Relaxed crystal structures

BeP2N4 (I-4), relaxed in r2SCAN:
{"group": "I-4", "cell": {"a": 4.087, "c": 7.629}, "sites": [["P", "2a", 0, 0, 0], ["P", "2c", 0, 0.5, 0.25], ["Be", "2b", 0, 0, 0.5], ["N", "8g", 0.2088, 0.2618, 0.1196]]}

SiBCP (R3m), relaxed in r2SCAN:
{"group": "R3m", "cell": {"a": 3.149, "c": 15.713}, "sites": [["B", "3a", 0, 0, 0], ["C", "3a", 0, 0, 0.1068], ["Si", "3a", 0, 0, 0.4765], ["P", "3a", 0, 0, 0.6214]]}

BP3N6 (C2), relaxed in r2SCAN:
{"group": "C2", "cell": {"a": 8.407, "b": 4.175, "c": 5.554, "beta": 98.11}, "sites": [["B", "2a", 0, 0, 0], ["P", "2b", 0, 0.4069, 0.5], ["P", "4c", 0.8217, 0.4889, 0.1565], ["N", "4c", 0.9792, 0.2389, 0.2113], ["N", "4c", 0.8429, 0.789, 0.9579], ["N", "4c", 0.8406, 0.6181, 0.4265]]}
